Relaxed surfaces of Ag2AuF (R3m)

Miller indices refer to the conventional cell with roughly a = 3.0 Å, c = 24.9 Å. A slab's termination, or an adsorbate's site, needn't be the most stable one. Unless it was free, the lattice is the bulk crystal's, which may come from another functional.

A (10-11) slab (16 Ag, 8 Au and 8 F atoms), relaxed in r2SCAN with the first 12 atoms held:
32
Lattice="5.8554 0 0 -1.4639 8.3833 0 0 0 24.4902" pbc="T T F"
Au 1.464 4.844 10.774
Au 4.392 4.844 10.774
Ag 1.464 0.262 11.238
Ag 4.392 0.262 11.238
F 1.464 7.094 12.245
F 4.392 7.094 12.245
Ag 1.464 2.714 12.689
Ag 4.392 2.714 12.689
Au 0 5.099 13.297
Au 2.928 5.099 13.297
Ag 0 0.518 13.761
Ag 2.928 0.518 13.761
F 1.297 6.316 7.214
Ag 1.457 2.502 7.746
Ag 4.354 2.517 7.767
Ag 2.879 0.097 8.216
Ag -0.04 0.268 8.434
Au 2.934 4.847 8.373
Au -0.046 4.856 8.384
F 2.927 7.139 9.441
F -0.103 7.16 9.491
Ag 2.915 2.416 10.158
Ag -0.005 2.473 10.197
Ag 2.923 3.057 15.223
Ag 0.035 3.057 15.287
Au 4.383 5.345 15.636
Au 1.48 5.528 15.622
F 4.408 7.584 15.745
Ag 1.609 0.819 16.189
Ag 4.287 0.837 16.179
F 1.481 7.389 16.83
F 0.035 1.944 17.336

A (10-11) slab (16 Ag, 8 Au and 8 F atoms), relaxed in r2SCAN with the first 17 atoms held:
32
Lattice="5.8554 0 0 -1.4639 8.3833 0 0 0 24.4902" pbc="T T F"
F 1.297 6.316 5.964
Ag 1.457 2.502 6.496
Ag 4.354 2.517 6.517
Ag 2.879 0.097 6.966
Au 2.934 4.847 7.123
Au -0.046 4.856 7.134
Ag -0.04 0.268 7.184
F 2.927 7.139 8.191
F -0.103 7.16 8.241
Ag 2.915 2.416 8.908
Ag -0.005 2.473 8.947
Au 1.464 4.844 9.524
Au 4.392 4.844 9.524
Ag 1.464 0.262 9.988
Ag 4.392 0.262 9.988
F 1.464 7.094 10.995
F 4.392 7.094 10.995
Ag 1.472 2.592 11.452
Ag 4.406 2.594 11.459
Au 0.02 4.969 11.909
Au 2.926 5 11.88
Ag 2.943 0.401 12.589
Ag 0.02 0.471 12.574
Ag 2.937 3.03 13.94
Ag 0.042 3.042 14.037
Au 4.385 5.351 14.215
Au 1.492 5.523 14.214
F 4.423 7.551 14.572
Ag 1.618 0.818 14.983
Ag 4.302 0.829 14.974
F 1.491 7.328 15.497
F 0.044 1.96 16.11

A (10-11) slab (16 Ag, 8 Au and 8 F atoms), relaxed in r2SCAN with the first 17 atoms held:
32
Lattice="5.8554 0 0 -1.4639 8.3833 0 0 0 24.4902" pbc="T T F"
F 0.035 1.944 5.904
F 1.481 7.389 6.411
Ag 1.609 0.819 7.052
Ag 4.287 0.837 7.061
F 4.408 7.584 7.495
Au 4.383 5.345 7.604
Au 1.48 5.528 7.618
Ag 0.035 3.057 7.953
Ag 2.923 3.057 8.018
Ag 0 0.518 9.479
Ag 2.928 0.518 9.479
Au 0 5.099 9.943
Au 2.928 5.099 9.943
Ag 1.464 2.714 10.551
Ag 4.392 2.714 10.551
F 1.464 7.094 10.995
F 4.392 7.094 10.995
Ag 1.457 0.318 12.028
Ag 4.383 0.286 12.079
Au 1.468 4.897 12.352
Au 4.383 4.889 12.37
Ag -0.01 2.538 13.054
Ag 2.913 2.475 13.088
F -0.117 7.225 13.742
F 2.93 7.177 13.874
Ag -0.037 0.334 14.842
Au -0.033 4.916 14.761
Au 2.922 4.889 14.779
Ag 2.862 0.147 15.058
Ag 1.456 2.573 15.498
Ag 4.35 2.585 15.478
F 1.207 6.36 16.019

A (10-11) slab with H2O added as an adsorbate (32 Ag, 16 Au, 16 F, 2 H and 1 O atoms), relaxed in r2SCAN with the first 34 atoms held:
67
Lattice="4.3916 8.3833 0 -7.3193 8.3833 0 0 0 24.4902" pbc="T T F"
F 0.035 1.944 5.904
F -1.429 10.328 5.904
F -4.375 7.389 6.411
F 1.481 7.389 6.411
Ag -5.71 9.202 7.052
Ag -3.032 9.221 7.061
Ag 0.145 9.202 7.052
Ag 2.823 9.221 7.061
F -1.448 7.584 7.495
F -2.911 15.968 7.495
Au -1.472 5.345 7.604
Au -4.376 5.528 7.618
Au 1.48 5.528 7.618
Au -2.936 13.728 7.604
Ag 0.035 3.057 7.953
Ag -4.396 11.44 8.018
Ag -1.429 11.44 7.953
Ag 1.459 11.44 8.018
Ag 0 0.518 9.479
Ag -4.392 8.901 9.479
Ag -1.464 8.901 9.479
Ag 1.464 8.901 9.479
Au -2.928 5.099 9.943
Au 0 5.099 9.943
Au -4.392 13.482 9.943
Au -1.464 13.482 9.943
Ag -1.464 2.714 10.551
Ag -5.855 11.098 10.551
Ag -2.928 11.098 10.551
Ag 0 11.098 10.551
F -4.392 7.094 10.995
F -1.464 7.094 10.995
F 1.464 7.094 10.995
F -2.928 15.477 10.995
Ag -5.862 8.699 12.041
Ag -2.919 8.624 12.149
Ag 0.01 8.701 12.064
Ag 2.923 8.683 12.081
Au -1.454 4.887 12.358
Au 1.469 4.873 12.364
Au -2.939 13.264 12.359
Au -0.003 13.27 12.373
Ag 0.005 2.497 13.099
Ag -4.382 10.868 13.075
Ag -1.469 10.893 13.091
Ag 1.462 10.9 13.097
F -5.464 7.116 13.628
F -0.508 7.095 13.597
F 2.944 7.213 13.896
Au -4.405 13.236 14.728
Au -2.905 4.855 14.791
Au -0.021 4.899 14.793
Ag 1.321 8.591 14.845
Au -1.449 13.322 14.79
Ag -7.176 8.582 14.898
Ag -4.34 8.68 14.901
Ag -1.501 8.673 14.928
Ag -1.46 2.501 15.482
Ag -5.87 10.961 15.503
Ag -2.907 11.002 15.514
Ag -0.002 10.982 15.502
F -2.94 7 15.551
F 0.715 6.752 16.056
F -2.215 15.1 16.109
H 2.098 6.18 16.761
H -3.606 14.547 16.775
O 2.898 5.61 16.884

A (10-11) slab with H2O added as an adsorbate (32 Ag, 16 Au, 16 F, 2 H and 1 O atoms), relaxed in r2SCAN with the first 34 atoms held:
67
Lattice="4.3916 8.3833 0 -7.3193 8.3833 0 0 0 24.4902" pbc="T T F"
F -4.559 6.316 5.964
F 1.297 6.316 5.964
Ag -1.502 2.517 6.517
Ag -5.862 10.885 6.496
Ag -2.966 10.9 6.517
Ag -0.007 10.885 6.496
Ag -4.44 8.481 6.966
Ag 1.415 8.481 6.966
Au -2.922 4.847 7.123
Au -0.046 4.856 7.134
Au -4.386 13.23 7.123
Au -1.51 13.239 7.134
Ag -0.04 0.268 7.184
Ag -1.504 8.652 7.184
F -2.928 7.139 8.191
F 2.927 7.139 8.191
F -5.959 7.16 8.241
F -0.103 7.16 8.241
Ag -0.005 2.473 8.947
Ag -4.404 10.8 8.908
Ag 1.451 10.8 8.908
Ag -1.468 10.856 8.947
Au -1.464 4.844 9.524
Au 1.464 4.844 9.524
Au -2.928 13.227 9.524
Au 0 13.227 9.524
Ag -5.855 8.645 9.988
Ag -2.928 8.645 9.988
Ag 0 8.645 9.988
Ag 2.928 8.645 9.988
F -4.392 7.094 10.995
F -1.464 7.094 10.995
F 1.464 7.094 10.995
F -2.928 15.477 10.995
Ag -1.463 2.619 11.447
Ag -5.826 10.994 11.432
Ag 0.008 10.986 11.441
Ag -2.89 10.948 11.472
Au -2.948 5.007 11.916
Au 0.003 4.991 11.927
Au -4.386 13.347 11.895
Au -1.483 13.379 11.956
Ag 0.043 0.573 12.532
Ag -4.288 8.682 12.637
Ag -1.378 8.757 12.623
Ag 1.474 8.801 12.589
Ag 0.014 3.133 14.03
Ag -4.364 11.214 13.953
Ag -1.391 11.432 13.967
Ag 1.491 11.419 13.954
Au -4.257 5.611 14.207
Au -1.429 5.706 14.163
Au 1.399 5.664 14.186
Au -3.105 13.625 14.234
F -2.89 15.967 14.266
Ag 0.158 8.066 14.953
Ag -2.797 9.073 15.002
Ag 2.728 9.162 14.974
Ag -5.513 8.928 15.058
F -0.698 10.107 15.598
F -1.821 7.235 15.836
F 0.12 1.843 15.89
F -5.039 6.788 15.857
F 2.135 7.103 15.961
O -2.965 14.045 16.425
H -2.124 14.561 16.416
H -3.713 14.682 16.479

A (10-11) slab with H2O added as an adsorbate (32 Ag, 16 Au, 16 F, 2 H and 1 O atoms), relaxed in r2SCAN with the first 34 atoms held:
67
Lattice="4.3916 8.3833 0 -7.3193 8.3833 0 0 0 24.4902" pbc="T T F"
F 0.035 1.944 5.904
F -1.429 10.328 5.904
F -4.375 7.389 6.411
F 1.481 7.389 6.411
Ag -5.71 9.202 7.052
Ag -3.032 9.221 7.061
Ag 0.145 9.202 7.052
Ag 2.823 9.221 7.061
F -1.448 7.584 7.495
F -2.911 15.968 7.495
Au -1.472 5.345 7.604
Au -4.376 5.528 7.618
Au 1.48 5.528 7.618
Au -2.936 13.728 7.604
Ag 0.035 3.057 7.953
Ag -4.396 11.44 8.018
Ag -1.429 11.44 7.953
Ag 1.459 11.44 8.018
Ag 0 0.518 9.479
Ag -4.392 8.901 9.479
Ag -1.464 8.901 9.479
Ag 1.464 8.901 9.479
Au -2.928 5.099 9.943
Au 0 5.099 9.943
Au -4.392 13.482 9.943
Au -1.464 13.482 9.943
Ag -1.464 2.714 10.551
Ag -5.855 11.098 10.551
Ag -2.928 11.098 10.551
Ag 0 11.098 10.551
F -4.392 7.094 10.995
F -1.464 7.094 10.995
F 1.464 7.094 10.995
F -2.928 15.477 10.995
Ag -5.862 8.647 12.134
Ag -2.892 8.599 12.125
Ag 0.04 8.692 12.071
Ag 2.937 8.66 12.141
Au -2.894 13.25 12.329
Au -1.473 4.905 12.373
Au 1.492 4.882 12.356
Au -0.004 13.246 12.364
Ag 0.015 2.579 13.067
Ag -1.488 10.797 13.128
Ag -4.377 10.856 13.084
Ag 1.47 10.906 13.094
F -0.53 6.948 13.43
F 2.842 7.03 14.004
F -5.896 7.059 14.039
Ag -4.212 8.546 14.592
Ag -0.082 0.339 14.756
Au -2.977 4.953 14.77
Au 0.108 4.97 14.838
Au -4.306 13.143 14.763
Au -1.485 13.139 14.771
Ag -1.361 8.535 14.883
Ag 1.424 8.646 14.883
Ag -1.486 2.676 15.47
Ag 0.038 10.954 15.536
Ag -5.914 11.06 15.57
Ag -2.871 10.86 15.656
F -2.932 7.054 15.81
F 0.31 6.967 15.935
F -5.782 9.03 16.488
H -2.995 8.477 17.19
H -4.327 9.207 17.294
O -3.36 9.352 17.415

A (10-11) slab (32 Ag, 16 Au and 16 F atoms), relaxed in r2SCAN with the first 34 atoms held:
64
Lattice="4.3916 8.3833 0 -7.3193 8.3833 0 0 0 24.4902" pbc="T T F"
F 0.035 1.944 5.904
F -1.429 10.328 5.904
F -4.375 7.389 6.411
F 1.481 7.389 6.411
Ag -5.71 9.202 7.052
Ag -3.032 9.221 7.061
Ag 0.145 9.202 7.052
Ag 2.823 9.221 7.061
F -1.448 7.584 7.495
F -2.911 15.968 7.495
Au -1.472 5.345 7.604
Au -4.376 5.528 7.618
Au 1.48 5.528 7.618
Au -2.936 13.728 7.604
Ag 0.035 3.057 7.953
Ag -4.396 11.44 8.018
Ag -1.429 11.44 7.953
Ag 1.459 11.44 8.018
Ag 0 0.518 9.479
Ag -4.392 8.901 9.479
Ag -1.464 8.901 9.479
Ag 1.464 8.901 9.479
Au -2.928 5.099 9.943
Au 0 5.099 9.943
Au -4.392 13.482 9.943
Au -1.464 13.482 9.943
Ag -1.464 2.714 10.551
Ag -5.855 11.098 10.551
Ag -2.928 11.098 10.551
Ag 0 11.098 10.551
F -4.392 7.094 10.995
F -1.464 7.094 10.995
F 1.464 7.094 10.995
F -2.928 15.477 10.995
Ag -5.858 8.706 12.054
Ag 2.918 8.704 12.058
Ag -2.923 8.613 12.165
Ag 0.001 8.622 12.176
Au -2.926 13.262 12.344
Au -1.465 4.919 12.369
Au 1.462 4.881 12.365
Au 0.011 13.262 12.377
Ag -0.003 2.513 13.094
Ag -1.46 10.843 13.111
Ag -4.372 10.888 13.074
Ag 1.46 10.927 13.087
F -1.485 7.231 13.494
F -5.563 7.174 13.73
F 2.743 7.196 13.791
Au -1.442 13.328 14.748
Au 0.012 4.927 14.781
Au -2.904 4.955 14.818
Ag 1.352 8.693 14.847
Au -4.41 13.297 14.765
Ag 0.045 0.161 14.902
Ag -4.273 8.699 14.879
Ag -1.448 8.645 15.307
Ag -1.445 2.567 15.475
Ag -5.856 10.958 15.465
Ag -2.911 11.039 15.518
Ag 0.007 11.043 15.505
F 0.238 6.941 15.771
F -3.121 7.006 15.818
F -2.821 14.835 15.887

A (10-11) slab with NH3 added as an adsorbate (32 Ag, 16 Au, 16 F, 3 H and 1 N atoms), relaxed in r2SCAN with the first 34 atoms held:
68
Lattice="4.3916 8.3833 0 -7.3193 8.3833 0 0 0 24.4902" pbc="T T F"
F 0.035 1.944 5.904
F -1.429 10.328 5.904
F -4.375 7.389 6.411
F 1.481 7.389 6.411
Ag -5.71 9.202 7.052
Ag -3.032 9.221 7.061
Ag 0.145 9.202 7.052
Ag 2.823 9.221 7.061
F -1.448 7.584 7.495
F -2.911 15.968 7.495
Au -1.472 5.345 7.604
Au -4.376 5.528 7.618
Au 1.48 5.528 7.618
Au -2.936 13.728 7.604
Ag 0.035 3.057 7.953
Ag -4.396 11.44 8.018
Ag -1.429 11.44 7.953
Ag 1.459 11.44 8.018
Ag 0 0.518 9.479
Ag -4.392 8.901 9.479
Ag -1.464 8.901 9.479
Ag 1.464 8.901 9.479
Au -2.928 5.099 9.943
Au 0 5.099 9.943
Au -4.392 13.482 9.943
Au -1.464 13.482 9.943
Ag -1.464 2.714 10.551
Ag -5.855 11.098 10.551
Ag -2.928 11.098 10.551
Ag 0 11.098 10.551
F -4.392 7.094 10.995
F -1.464 7.094 10.995
F 1.464 7.094 10.995
F -2.928 15.477 10.995
Ag -0.004 8.702 12.035
Ag -5.842 8.696 12.069
Ag -2.931 8.681 12.086
Ag 2.941 8.612 12.162
Au -1.49 4.871 12.387
Au 1.446 4.892 12.371
Au -2.91 13.282 12.353
Au 0.032 13.253 12.39
Ag 0.001 2.496 13.092
Ag -4.392 10.92 13.081
Ag -1.461 10.893 13.08
Ag 1.479 10.861 13.076
F -2.104 15.474 13.548
F 0.459 7.116 13.59
F -2.906 7.22 13.93
Au -2.94 4.873 14.804
Au 0.025 4.952 14.803
Ag -4.535 8.626 14.805
Au -4.37 13.252 14.789
Au -1.492 13.301 14.797
Ag -1.298 8.599 14.865
Ag 1.521 8.667 14.94
Ag -0.013 0.266 15.003
Ag -1.431 2.611 15.498
Ag -2.918 10.9 15.465
Ag -5.855 10.997 15.496
Ag -0.014 10.968 15.478
F 2.908 6.989 15.608
F -5.34 6.874 16.017
F -0.57 6.806 16.093
N -2.97 5.741 16.831
H -3.821 6.316 16.807
H -2.101 6.291 16.831
H -2.992 5.113 17.622

A (10-11) slab with NH3 added as an adsorbate (32 Ag, 16 Au, 16 F, 3 H and 1 N atoms), relaxed in r2SCAN with the first 34 atoms held:
68
Lattice="4.3916 8.3833 0 -7.3193 8.3833 0 0 0 24.4902" pbc="T T F"
F -4.559 6.316 5.964
F 1.297 6.316 5.964
Ag -1.502 2.517 6.517
Ag -5.862 10.885 6.496
Ag -2.966 10.9 6.517
Ag -0.007 10.885 6.496
Ag -4.44 8.481 6.966
Ag 1.415 8.481 6.966
Au -2.922 4.847 7.123
Au -0.046 4.856 7.134
Au -4.386 13.23 7.123
Au -1.51 13.239 7.134
Ag -0.04 0.268 7.184
Ag -1.504 8.652 7.184
F -2.928 7.139 8.191
F 2.927 7.139 8.191
F -5.959 7.16 8.241
F -0.103 7.16 8.241
Ag -0.005 2.473 8.947
Ag -4.404 10.8 8.908
Ag 1.451 10.8 8.908
Ag -1.468 10.856 8.947
Au -1.464 4.844 9.524
Au 1.464 4.844 9.524
Au -2.928 13.227 9.524
Au 0 13.227 9.524
Ag -5.855 8.645 9.988
Ag -2.928 8.645 9.988
Ag 0 8.645 9.988
Ag 2.928 8.645 9.988
F -4.392 7.094 10.995
F -1.464 7.094 10.995
F 1.464 7.094 10.995
F -2.928 15.477 10.995
Ag -5.866 10.955 11.445
Ag -1.478 2.567 11.453
Ag 0.005 10.949 11.5
Ag -2.917 10.982 11.463
Au 0.011 4.941 11.867
Au -2.959 4.958 11.918
Au -4.388 13.388 11.884
Au -1.424 13.399 11.942
Ag 0.008 0.374 12.617
Ag 1.47 8.724 12.605
Ag -4.397 8.812 12.625
Ag -1.473 8.825 12.655
Ag -4.473 11.472 13.94
Ag -1.515 11.453 13.945
Ag 0.03 2.921 13.992
Ag 1.511 11.229 13.994
Au -3.024 14.044 14.121
Au -1.376 5.313 14.176
Au 1.441 5.597 14.17
Au -4.266 5.381 14.279
F -1.732 7.51 14.658
Ag 2.931 8.128 14.91
Ag -5.926 9.04 14.983
Ag 0.19 8.997 15.035
Ag -3.075 9.388 15.018
F -1.362 1.978 15.574
F -2.519 15.423 15.821
F 1.106 7.058 15.882
F -1.228 10.504 15.974
N -4.436 5.885 16.366
H -4.356 6.914 16.491
F -4.435 8.585 16.565
H -0.971 14.015 16.692
H -3.741 5.414 16.932
